Relaxed structures from a DFT study of P at the coincidence interface of Rh(111) with N-terminated WC-type TaN(0001)

They can include metastable forms and reference structures, such as a clean host or a free molecule. Learned potentials proposed many of the starting structures, and made any amorphous part.

A periodic cell (N52PRh95Ta39), relaxed in r2SCAN with the first 42 atoms held:
187
Lattice="10.7495 0 0 -5.3747 9.3093 0 -5.3747 3.1031 22.7178" pbc="T T T"
Ta 5.364 3.093 19.242
Ta -2.479 3.802 19.221
Ta 3.282 5.258 19.212
Ta -4.564 5.951 19.209
Ta -1.654 6.655 19.212
Ta 1.223 7.398 19.221
Ta -6.622 8.13 19.209
Ta -3.706 8.823 19.209
Ta -0.821 9.541 19.242
Ta -8.687 10.27 19.242
Ta -5.771 10.991 19.212
Ta -2.888 11.704 19.221
Ta 0.41 4.532 19.253
N -2.947 5.473 20.343
N 2.905 6.968 20.343
N -4.964 7.635 20.312
N -4.101 10.463 20.343
N -0.821 3.292 20.441
N 2.099 4.085 20.441
N -5.826 4.811 20.35
N -0.047 6.218 20.441
N -2.087 8.3 20.35
N 0.832 9.041 20.45
N -6.979 9.793 20.35
N -1.27 11.221 20.45
N -9.081 11.952 20.45
Rh 0.444 7.637 22.11
Rh -7.671 12.317 22.11
Rh -2.291 12.259 22.11
Rh 1.814 5.198 22.228
Rh -6.22 5.251 22.236
Rh -3.533 5.37 22.234
Rh -0.868 5.414 22.228
Rh -7.641 7.527 22.234
Rh -2.272 7.739 22.236
Rh -9.038 9.901 22.182
Rh -6.401 9.914 22.236
Rh -3.719 10.006 22.234
Rh -0.965 10.03 22.182
Rh -10.265 12.283 22.182
Rh -5.089 12.293 22.228
Rh -4.964 7.635 22.28
Rh 0.438 1.421 1.692
Rh 3.111 1.442 1.678
Rh 5.773 1.423 1.694
Rh 8.483 1.411 1.682
Rh -0.928 3.738 1.703
Rh 7.121 3.726 1.674
Rh 1.752 3.768 1.702
Rh 4.433 3.775 1.684
Rh -2.304 6.05 1.691
Rh 0.382 6.075 1.702
Rh 3.071 6.111 1.69
Rh 5.761 6.068 1.655
Rh -3.613 8.398 1.657
Rh -0.966 8.397 1.683
Rh 1.72 8.417 1.673
Rh 4.429 8.425 1.654
Rh -0.952 0.645 3.854
Rh 1.737 0.634 3.882
Rh 4.426 0.644 3.877
Rh 7.106 0.65 3.858
Rh -2.299 2.97 3.874
Rh 0.398 2.967 3.882
Rh 3.089 2.968 3.876
Rh 5.772 2.971 3.864
Rh -3.642 5.301 3.872
Rh -0.956 5.3 3.884
Rh 1.743 5.307 3.882
Rh 4.433 5.3 3.86
Rh -4.981 7.626 3.852
Rh -2.295 7.63 3.865
Rh 0.394 7.634 3.87
Rh 3.085 7.634 3.869
Rh 4.405 6.854 6.045
Rh 3.07 9.199 6.045
Rh -0.954 2.206 6.064
Rh 1.741 2.188 6.07
Rh 4.418 2.184 6.086
Rh 7.099 2.203 6.088
Rh -2.304 4.52 6.078
Rh 0.393 4.522 6.064
Rh 3.073 4.509 6.053
Rh 5.749 4.516 6.07
Rh -3.648 6.841 6.051
Rh -0.95 6.849 6.063
Rh 1.733 6.857 6.069
Rh -4.986 9.179 6.051
Rh -2.294 9.168 6.071
Rh 0.39 9.181 6.08
Rh 0.349 1.407 8.25
Rh 1.721 3.682 8.235
Rh 0.424 6.087 8.243
Rh 5.761 6.083 8.222
Rh -3.663 8.401 8.24
Rh 1.753 8.416 8.246
Rh 4.4 8.416 8.205
Rh 3.059 1.39 8.293
Rh 5.755 1.417 8.263
Rh 8.42 1.449 8.264
Rh 4.407 3.707 8.26
Rh -0.984 3.783 8.269
Rh 7.086 3.774 8.284
Rh -2.286 6.121 8.255
Rh 3.092 6.081 8.263
Rh -0.93 8.416 8.276
Rh 0.225 2.932 10.443
Rh 1.775 5.112 10.372
Rh 4.484 5.206 10.391
Rh -3.61 5.405 10.44
Rh -0.881 5.455 10.443
Rh -5.159 7.609 10.385
Rh -2.311 7.708 10.404
Rh -6.439 9.929 10.393
Rh 5.791 2.94 10.495
Rh -2.348 3.093 10.542
Rh 0.732 7.561 10.517
Rh -3.773 9.925 10.453
Rh -0.951 9.941 10.475
Rh 1.735 9.952 10.476
Rh 3.006 2.868 10.558
P 3.09 7.124 10.568
N 4.133 1.919 12.192
N 7.051 2.64 12.197
N -0.809 3.289 12.23
N 2.135 4.108 12.228
N -0.026 6.234 12.223
N 0.845 9.061 12.188
N 4.924 4.831 12.309
N -2.937 5.481 12.304
N 2.981 7.023 12.29
N -2.078 8.317 12.281
N -6.959 9.754 12.307
N -4.1 10.478 12.315
N -5.007 7.658 12.354
Ta 2.502 2.408 13.434
Ta 5.374 3.108 13.412
Ta -2.465 3.804 13.431
Ta 0.427 4.544 13.396
Ta -4.549 5.961 13.438
Ta -1.64 6.663 13.429
Ta 1.235 7.41 13.432
Ta -3.693 8.825 13.432
Ta -0.807 9.548 13.402
Ta 2.08 10.274 13.408
Ta -5.763 10.996 13.444
Ta 3.298 5.258 13.473
Ta -6.61 8.152 13.522
N -3.716 2.621 14.903
N -0.812 3.346 14.917
N 2.069 4.065 14.92
N 4.963 4.766 14.929
N -2.889 5.473 14.928
N -0.001 6.203 14.91
N 2.88 6.935 14.933
N -4.944 7.641 14.949
N -2.052 8.355 14.919
N 0.826 9.076 14.899
N -7.03 9.814 14.942
N -4.11 10.515 14.933
N -1.227 11.224 14.902
Ta 2.49 2.391 16.328
Ta 5.378 3.101 16.327
Ta -2.476 3.815 16.326
Ta 0.416 4.537 16.328
Ta 3.303 5.255 16.333
Ta -4.545 5.961 16.328
Ta -1.65 6.678 16.323
Ta 1.236 7.403 16.326
Ta -6.615 8.125 16.341
Ta -3.708 8.834 16.326
Ta -0.821 9.55 16.323
Ta 2.067 10.269 16.329
Ta -5.778 10.989 16.33
N -0.816 3.342 17.742
N 2.063 4.065 17.742
N 4.956 4.765 17.73
N -2.895 5.47 17.721
N -0.005 6.198 17.74
N 2.877 6.934 17.725
N -4.957 7.637 17.718
N -2.055 8.351 17.727
N -7.031 9.799 17.733
N -4.113 10.51 17.723
N -3.72 2.618 17.751
N 0.82 9.073 17.75
N -1.232 11.221 17.751

A periodic cell (N52PRh95Ta39), relaxed in r2SCAN with the first 42 atoms held:
187
Lattice="10.7495 0 0 -5.3747 9.3093 0 -5.3747 3.1031 22.7178" pbc="T T T"
Ta 5.364 3.093 19.242
Ta -2.479 3.802 19.221
Ta 3.282 5.258 19.212
Ta -4.564 5.951 19.209
Ta -1.654 6.655 19.212
Ta 1.223 7.398 19.221
Ta -6.622 8.13 19.209
Ta -3.706 8.823 19.209
Ta -0.821 9.541 19.242
Ta -8.687 10.27 19.242
Ta -5.771 10.991 19.212
Ta -2.888 11.704 19.221
Ta 0.41 4.532 19.253
N -2.947 5.473 20.343
N 2.905 6.968 20.343
N -4.964 7.635 20.312
N -4.101 10.463 20.343
N -0.821 3.292 20.441
N 2.099 4.085 20.441
N -5.826 4.811 20.35
N -0.047 6.218 20.441
N -2.087 8.3 20.35
N 0.832 9.041 20.45
N -6.979 9.793 20.35
N -1.27 11.221 20.45
N -9.081 11.952 20.45
Rh 0.444 7.637 22.11
Rh -7.671 12.317 22.11
Rh -2.291 12.259 22.11
Rh 1.814 5.198 22.228
Rh -6.22 5.251 22.236
Rh -3.533 5.37 22.234
Rh -0.868 5.414 22.228
Rh -7.641 7.527 22.234
Rh -2.272 7.739 22.236
Rh -9.038 9.901 22.182
Rh -6.401 9.914 22.236
Rh -3.719 10.006 22.234
Rh -0.965 10.03 22.182
Rh -10.265 12.283 22.182
Rh -5.089 12.293 22.228
Rh -4.964 7.635 22.28
Rh 0.451 1.418 1.69
Rh 3.124 1.437 1.675
Rh 5.79 1.42 1.694
Rh 8.497 1.407 1.684
Rh -0.916 3.736 1.703
Rh 7.136 3.722 1.674
Rh 1.764 3.766 1.703
Rh 4.448 3.773 1.685
Rh -2.29 6.048 1.691
Rh 0.398 6.076 1.704
Rh 3.086 6.106 1.689
Rh 5.775 6.064 1.654
Rh -3.597 8.396 1.654
Rh -0.951 8.397 1.69
Rh 1.735 8.414 1.675
Rh 4.445 8.422 1.655
Rh -0.928 0.633 3.863
Rh 1.765 0.633 3.87
Rh 4.456 0.648 3.879
Rh 7.137 0.639 3.866
Rh -2.273 2.962 3.875
Rh 0.421 2.959 3.884
Rh 3.111 2.961 3.871
Rh 5.798 2.965 3.864
Rh -3.617 5.295 3.867
Rh -0.93 5.295 3.88
Rh 1.768 5.299 3.878
Rh 4.457 5.292 3.863
Rh -4.955 7.622 3.85
Rh -2.269 7.63 3.865
Rh 0.428 7.631 3.885
Rh 3.113 7.627 3.866
Rh -3.599 6.839 6.038
Rh 4.452 6.843 6.044
Rh -0.915 6.852 6.048
Rh -0.922 2.187 6.066
Rh 1.774 2.183 6.074
Rh 4.453 2.189 6.094
Rh 7.132 2.187 6.085
Rh -2.271 4.507 6.066
Rh 0.419 4.515 6.058
Rh 3.107 4.501 6.055
Rh 5.783 4.509 6.066
Rh 1.765 6.849 6.069
Rh -4.942 9.168 6.054
Rh -2.253 9.172 6.071
Rh 0.429 9.177 6.095
Rh 3.112 9.179 6.071
Rh 1.747 3.691 8.244
Rh 7.134 3.755 8.249
Rh 3.104 6.043 8.202
Rh -2.227 6.112 8.214
Rh 0.459 6.088 8.245
Rh 5.797 6.065 8.222
Rh -3.6 8.391 8.237
Rh 4.446 8.377 8.235
Rh 0.384 1.389 8.253
Rh 3.103 1.403 8.286
Rh 5.793 1.421 8.268
Rh 8.451 1.419 8.28
Rh -0.953 3.761 8.26
Rh 4.435 3.773 8.333
Rh -0.887 8.418 8.283
Rh 1.791 8.389 8.292
Rh 0.283 2.935 10.425
Rh 1.814 5.134 10.382
Rh -3.51 5.351 10.365
Rh -0.827 5.386 10.401
Rh 3.26 7.33 10.447
Rh -4.924 7.595 10.379
Rh -2.232 7.673 10.434
Rh -6.387 9.875 10.411
Rh 3.024 2.879 10.546
Rh 5.805 3.029 10.463
P 4.877 5.211 10.529
Rh -3.699 9.931 10.453
Rh 1.748 9.905 10.485
Rh -0.927 9.978 10.48
Rh -2.295 3.047 10.556
Rh 0.574 7.556 10.562
N 4.119 1.939 12.189
N 7.036 2.64 12.191
N -0.835 3.284 12.216
N 2.128 4.128 12.224
N -0.054 6.239 12.216
N 0.82 9.059 12.187
N 4.865 4.934 12.254
N -2.999 5.493 12.313
N 2.911 6.926 12.336
N -2.096 8.328 12.294
N -6.989 9.79 12.296
N -4.109 10.476 12.312
N -4.96 7.616 12.357
Ta 2.487 2.417 13.428
Ta 5.362 3.121 13.406
Ta -2.49 3.814 13.422
Ta 0.406 4.536 13.388
Ta -1.664 6.664 13.427
Ta 1.218 7.409 13.428
Ta -6.631 8.147 13.438
Ta -3.713 8.834 13.448
Ta -0.828 9.562 13.407
Ta 2.053 10.278 13.407
Ta -5.774 10.997 13.444
Ta 3.266 5.264 13.499
Ta -4.563 5.967 13.498
N -3.732 2.622 14.896
N -0.828 3.345 14.911
N 2.041 4.059 14.925
N 4.946 4.764 14.926
N -2.897 5.475 14.936
N -0.016 6.202 14.91
N 2.862 6.944 14.943
N -4.968 7.649 14.948
N -2.064 8.36 14.923
N 0.812 9.081 14.899
N -7.041 9.798 14.925
N -4.124 10.516 14.932
N -1.238 11.23 14.896
Ta 2.477 2.392 16.328
Ta 5.368 3.102 16.325
Ta -2.486 3.815 16.325
Ta 0.403 4.536 16.326
Ta 3.29 5.255 16.338
Ta -4.557 5.962 16.335
Ta -1.659 6.679 16.324
Ta 1.225 7.405 16.328
Ta -6.628 8.125 16.33
Ta -3.719 8.837 16.329
Ta -0.831 9.553 16.324
Ta 2.057 10.268 16.325
Ta -5.79 10.986 16.326
N -3.727 2.618 17.75
N -0.823 3.341 17.74
N 2.055 4.065 17.743
N 4.949 4.764 17.731
N -2.901 5.469 17.722
N -0.012 6.197 17.74
N 2.871 6.936 17.725
N -4.967 7.64 17.718
N -2.061 8.352 17.728
N -7.038 9.797 17.728
N -4.121 10.511 17.723
N 0.814 9.075 17.75
N -1.238 11.223 17.75

A periodic cell (N52PRh95Ta39), relaxed in r2SCAN with the first 42 atoms held:
187
Lattice="10.7495 0 0 -5.3747 9.3093 0 -5.3747 3.1031 22.7178" pbc="T T T"
Ta 5.364 3.093 19.242
Ta -2.479 3.802 19.221
Ta 3.282 5.258 19.212
Ta -4.564 5.951 19.209
Ta -1.654 6.655 19.212
Ta 1.223 7.398 19.221
Ta -6.622 8.13 19.209
Ta -3.706 8.823 19.209
Ta -0.821 9.541 19.242
Ta -8.687 10.27 19.242
Ta -5.771 10.991 19.212
Ta -2.888 11.704 19.221
Ta 0.41 4.532 19.253
N -2.947 5.473 20.343
N 2.905 6.968 20.343
N -4.964 7.635 20.312
N -4.101 10.463 20.343
N -0.821 3.292 20.441
N 2.099 4.085 20.441
N -5.826 4.811 20.35
N -0.047 6.218 20.441
N -2.087 8.3 20.35
N 0.832 9.041 20.45
N -6.979 9.793 20.35
N -1.27 11.221 20.45
N -9.081 11.952 20.45
Rh 0.444 7.637 22.11
Rh -7.671 12.317 22.11
Rh -2.291 12.259 22.11
Rh 1.814 5.198 22.228
Rh -6.22 5.251 22.236
Rh -3.533 5.37 22.234
Rh -0.868 5.414 22.228
Rh -7.641 7.527 22.234
Rh -2.272 7.739 22.236
Rh -9.038 9.901 22.182
Rh -6.401 9.914 22.236
Rh -3.719 10.006 22.234
Rh -0.965 10.03 22.182
Rh -10.265 12.283 22.182
Rh -5.089 12.293 22.228
Rh -4.964 7.635 22.28
Rh 0.445 1.414 1.685
Rh 3.119 1.433 1.671
Rh 5.787 1.42 1.688
Rh 8.493 1.404 1.683
Rh -0.913 3.729 1.709
Rh 7.129 3.721 1.683
Rh 1.761 3.765 1.7
Rh 4.443 3.772 1.681
Rh -2.292 6.051 1.698
Rh 0.396 6.071 1.704
Rh 3.082 6.105 1.691
Rh 5.769 6.063 1.655
Rh -3.603 8.391 1.652
Rh -0.951 8.39 1.681
Rh 1.731 8.412 1.676
Rh 4.439 8.418 1.656
Rh -0.936 0.631 3.863
Rh 1.759 0.629 3.861
Rh 4.444 0.643 3.859
Rh 7.125 0.635 3.866
Rh -2.281 2.96 3.875
Rh 0.415 2.956 3.878
Rh 3.108 2.957 3.868
Rh 5.791 2.962 3.861
Rh -3.624 5.293 3.868
Rh -0.936 5.292 3.883
Rh 1.761 5.294 3.886
Rh 4.452 5.289 3.865
Rh -4.961 7.618 3.858
Rh -2.277 7.625 3.861
Rh 0.413 7.626 3.878
Rh 3.105 7.622 3.874
Rh -0.936 2.191 6.056
Rh 1.766 2.17 6.051
Rh 4.435 2.169 6.078
Rh 7.123 2.187 6.085
Rh -2.279 4.505 6.073
Rh 0.416 4.502 6.067
Rh 3.095 4.495 6.06
Rh 5.779 4.5 6.068
Rh -3.615 6.831 6.054
Rh -0.93 6.837 6.064
Rh 1.75 6.841 6.073
Rh 4.442 6.839 6.052
Rh -4.948 9.167 6.05
Rh -2.265 9.176 6.054
Rh 0.41 9.17 6.083
Rh 3.099 9.178 6.07
Rh 0.353 1.391 8.234
Rh -0.954 3.753 8.246
Rh 3.124 6.01 8.239
Rh -2.257 6.101 8.237
Rh 5.794 6.061 8.233
Rh 4.441 8.373 8.23
Rh -3.581 8.452 8.238
Rh 5.779 1.4 8.255
Rh 8.44 1.412 8.271
Rh 1.781 3.61 8.254
Rh 4.444 3.673 8.263
Rh 7.121 3.75 8.274
Rh 0.469 6.053 8.255
Rh -0.909 8.414 8.263
Rh 1.771 8.373 8.278
P 3.093 1.347 8.677
Rh 0.28 2.938 10.406
Rh 1.842 5.12 10.432
Rh 4.506 5.236 10.42
Rh -3.561 5.359 10.413
Rh -0.853 5.362 10.389
Rh 3.132 7.513 10.411
Rh -4.967 7.606 10.377
Rh -2.248 7.66 10.431
Rh -6.396 9.901 10.414
Rh 3.088 2.859 10.501
Rh 5.839 2.962 10.492
Rh -2.292 3.053 10.54
Rh -3.735 9.917 10.455
Rh -0.926 9.934 10.471
Rh 1.735 9.884 10.496
Rh 0.51 7.542 10.556
N 4.119 1.933 12.195
N 7.037 2.638 12.2
N -0.829 3.295 12.226
N 2.072 4.135 12.248
N -0.053 6.248 12.215
N 0.825 9.069 12.205
N 4.933 4.835 12.308
N -2.96 5.484 12.309
N 2.906 6.985 12.314
N -4.97 7.646 12.345
N -2.095 8.334 12.294
N -6.971 9.787 12.305
N -4.105 10.496 12.317
Ta 2.487 2.422 13.43
Ta 5.362 3.108 13.414
Ta -2.483 3.811 13.43
Ta 0.394 4.548 13.405
Ta 3.279 5.273 13.441
Ta -1.662 6.673 13.436
Ta 1.214 7.418 13.43
Ta -3.708 8.842 13.443
Ta -0.827 9.561 13.417
Ta 2.065 10.279 13.415
Ta -5.774 11.006 13.447
Ta -4.563 5.966 13.455
Ta -6.628 8.142 13.458
N -3.727 2.623 14.905
N -0.826 3.349 14.917
N 2.057 4.074 14.919
N 4.95 4.77 14.931
N -2.901 5.477 14.932
N -0.015 6.208 14.912
N 2.87 6.94 14.934
N -4.965 7.646 14.942
N -2.064 8.364 14.923
N 0.814 9.083 14.906
N -7.039 9.802 14.93
N -4.121 10.523 14.932
N -1.239 11.232 14.903
Ta 2.481 2.397 16.328
Ta 5.37 3.105 16.328
Ta -2.485 3.817 16.327
Ta 0.408 4.54 16.329
Ta 3.296 5.259 16.329
Ta -4.555 5.965 16.329
Ta -1.659 6.681 16.326
Ta 1.228 7.406 16.328
Ta -6.624 8.126 16.33
Ta -3.719 8.838 16.327
Ta -0.83 9.554 16.328
Ta 2.059 10.27 16.329
Ta -5.787 10.989 16.329
N -0.821 3.343 17.742
N 2.058 4.069 17.741
N 4.95 4.768 17.729
N -2.901 5.471 17.722
N -0.01 6.199 17.741
N 2.873 6.936 17.723
N -4.965 7.64 17.716
N -2.061 8.353 17.728
N -7.036 9.798 17.73
N -4.119 10.513 17.723
N -3.725 2.619 17.752
N 0.816 9.075 17.751
N -1.238 11.224 17.751

A periodic cell (N52PRh96Ta39), relaxed in r2SCAN with the first 42 atoms held:
188
Lattice="10.7495 0 0 -5.3747 9.3093 0 -5.3747 3.1031 22.7178" pbc="T T T"
Ta 5.364 3.093 19.242
Ta -2.479 3.802 19.221
Ta 3.282 5.258 19.212
Ta -4.564 5.951 19.209
Ta -1.654 6.655 19.212
Ta 1.223 7.398 19.221
Ta -6.622 8.13 19.209
Ta -3.706 8.823 19.209
Ta -0.821 9.541 19.242
Ta -8.687 10.27 19.242
Ta -5.771 10.991 19.212
Ta -2.888 11.704 19.221
Ta 0.41 4.532 19.253
N -2.947 5.473 20.343
N 2.905 6.968 20.343
N -4.964 7.635 20.312
N -4.101 10.463 20.343
N -0.821 3.292 20.441
N 2.099 4.085 20.441
N -5.826 4.811 20.35
N -0.047 6.218 20.441
N -2.087 8.3 20.35
N 0.832 9.041 20.45
N -6.979 9.793 20.35
N -1.27 11.221 20.45
N -9.081 11.952 20.45
Rh 0.444 7.637 22.11
Rh -7.671 12.317 22.11
Rh -2.291 12.259 22.11
Rh 1.814 5.198 22.228
Rh -6.22 5.251 22.236
Rh -3.533 5.37 22.234
Rh -0.868 5.414 22.228
Rh -7.641 7.527 22.234
Rh -2.272 7.739 22.236
Rh -9.038 9.901 22.182
Rh -6.401 9.914 22.236
Rh -3.719 10.006 22.234
Rh -0.965 10.03 22.182
Rh -10.265 12.283 22.182
Rh -5.089 12.293 22.228
Rh -4.964 7.635 22.28
Rh 5.769 6.074 1.643
Rh -3.605 8.402 1.643
Rh 4.441 8.428 1.642
Rh 0.446 1.426 1.675
Rh 3.119 1.442 1.661
Rh 5.785 1.429 1.682
Rh 8.492 1.412 1.672
Rh -0.922 3.741 1.691
Rh 7.128 3.73 1.662
Rh 1.76 3.774 1.691
Rh 4.445 3.781 1.672
Rh -2.298 6.053 1.675
Rh 0.391 6.079 1.691
Rh 3.081 6.115 1.675
Rh -0.958 8.401 1.672
Rh 1.731 8.422 1.661
Rh -0.941 0.645 3.838
Rh 1.758 0.647 3.846
Rh 4.443 0.659 3.849
Rh 7.122 0.651 3.849
Rh -2.286 2.971 3.849
Rh 3.109 2.977 3.849
Rh 5.788 2.976 3.849
Rh -3.63 5.307 3.847
Rh 4.452 5.305 3.838
Rh -4.965 7.635 3.84
Rh -2.281 7.646 3.838
Rh 0.406 7.647 3.848
Rh 3.101 7.642 3.845
Rh 0.412 2.971 3.856
Rh -0.944 5.31 3.856
Rh 1.761 5.315 3.856
Rh -0.921 2.186 6.015
Rh 1.754 2.184 6.018
Rh -2.298 4.541 6.018
Rh 0.409 4.533 6.013
Rh 5.774 4.526 6.043
Rh 3.106 4.554 6.015
Rh -3.63 6.858 6.02
Rh -0.959 6.857 6.014
Rh 1.77 6.872 6.016
Rh 4.442 6.867 6.02
Rh -4.961 9.182 6.019
Rh -2.269 9.182 6.042
Rh 3.096 9.199 6.042
Rh 4.441 2.2 6.061
Rh 7.122 2.207 6.061
Rh 0.413 9.191 6.06
Rh -1.088 3.683 8.136
Rh 1.892 3.661 8.137
Rh 0.421 6.256 8.134
Rh 0.376 1.405 8.235
Rh 5.784 1.43 8.243
Rh 8.434 1.418 8.25
Rh 4.468 3.731 8.25
Rh -2.284 6.126 8.235
Rh 3.133 6.067 8.236
Rh 5.793 6.087 8.201
Rh -3.63 8.418 8.202
Rh 1.788 8.438 8.25
Rh 4.437 8.402 8.201
Rh -0.927 8.451 8.249
Rh 3.102 1.387 8.251
Rh 7.087 3.773 8.251
P 0.408 4.537 9.452
Rh 4.551 5.259 10.379
Rh -3.62 5.386 10.422
Rh -4.967 7.635 10.357
Rh 3.163 7.594 10.424
Rh -2.292 7.758 10.378
Rh -6.406 9.893 10.379
Rh -3.692 9.926 10.423
Rh 3.076 2.875 10.492
Rh 5.8 2.976 10.496
Rh -2.359 3.05 10.492
Rh 0.51 7.67 10.49
Rh 1.741 9.948 10.495
Rh -0.939 9.98 10.496
Rh 0.267 2.781 10.721
Rh 2.002 5.285 10.724
Rh -1.042 5.538 10.723
N 4.121 1.905 12.197
N 7.031 2.631 12.196
N 0.829 9.058 12.196
N -0.84 3.3 12.319
N 2.102 4.062 12.32
N 4.911 4.835 12.307
N -2.924 5.47 12.302
N -0.03 6.229 12.32
N 2.89 6.949 12.302
N -4.964 7.635 12.332
N -2.103 8.278 12.307
N -6.952 9.792 12.307
N -4.109 10.484 12.302
Ta 5.363 3.1 13.411
Ta -4.563 5.949 13.444
Ta -6.625 8.13 13.444
Ta -3.705 8.825 13.444
Ta -0.826 9.536 13.412
Ta 2.069 10.268 13.412
Ta 2.502 2.38 13.458
Ta -2.498 3.797 13.458
Ta 0.411 4.532 13.475
Ta 3.285 5.258 13.486
Ta -1.656 6.658 13.486
Ta 1.228 7.419 13.458
Ta -5.772 10.987 13.486
N -3.729 2.613 14.91
N 4.954 4.765 14.934
N -2.905 5.463 14.943
N 2.874 6.938 14.943
N -4.965 7.635 14.936
N -2.064 8.35 14.934
N 0.818 9.076 14.91
N -7.034 9.79 14.934
N -4.113 10.505 14.943
N -1.233 11.216 14.91
N -0.826 3.337 14.954
N 2.063 4.059 14.954
N -0.006 6.2 14.954
Ta 2.485 2.386 16.34
Ta 5.372 3.096 16.331
Ta -2.485 3.808 16.34
Ta 3.299 5.252 16.343
Ta -4.554 5.957 16.33
Ta -1.658 6.673 16.343
Ta 1.231 7.402 16.34
Ta -6.622 8.119 16.33
Ta -3.716 8.828 16.33
Ta -0.827 9.546 16.331
Ta 2.061 10.262 16.331
Ta -5.785 10.979 16.343
Ta 0.41 4.532 16.356
N 4.954 4.763 17.733
N -2.903 5.466 17.728
N 2.877 6.934 17.728
N -4.964 7.635 17.717
N -2.061 8.35 17.732
N -7.036 9.791 17.733
N -4.117 10.504 17.728
N -3.726 2.613 17.754
N -0.822 3.337 17.752
N 2.062 4.062 17.752
N -0.008 6.197 17.752
N 0.817 9.073 17.754
N -1.234 11.218 17.754
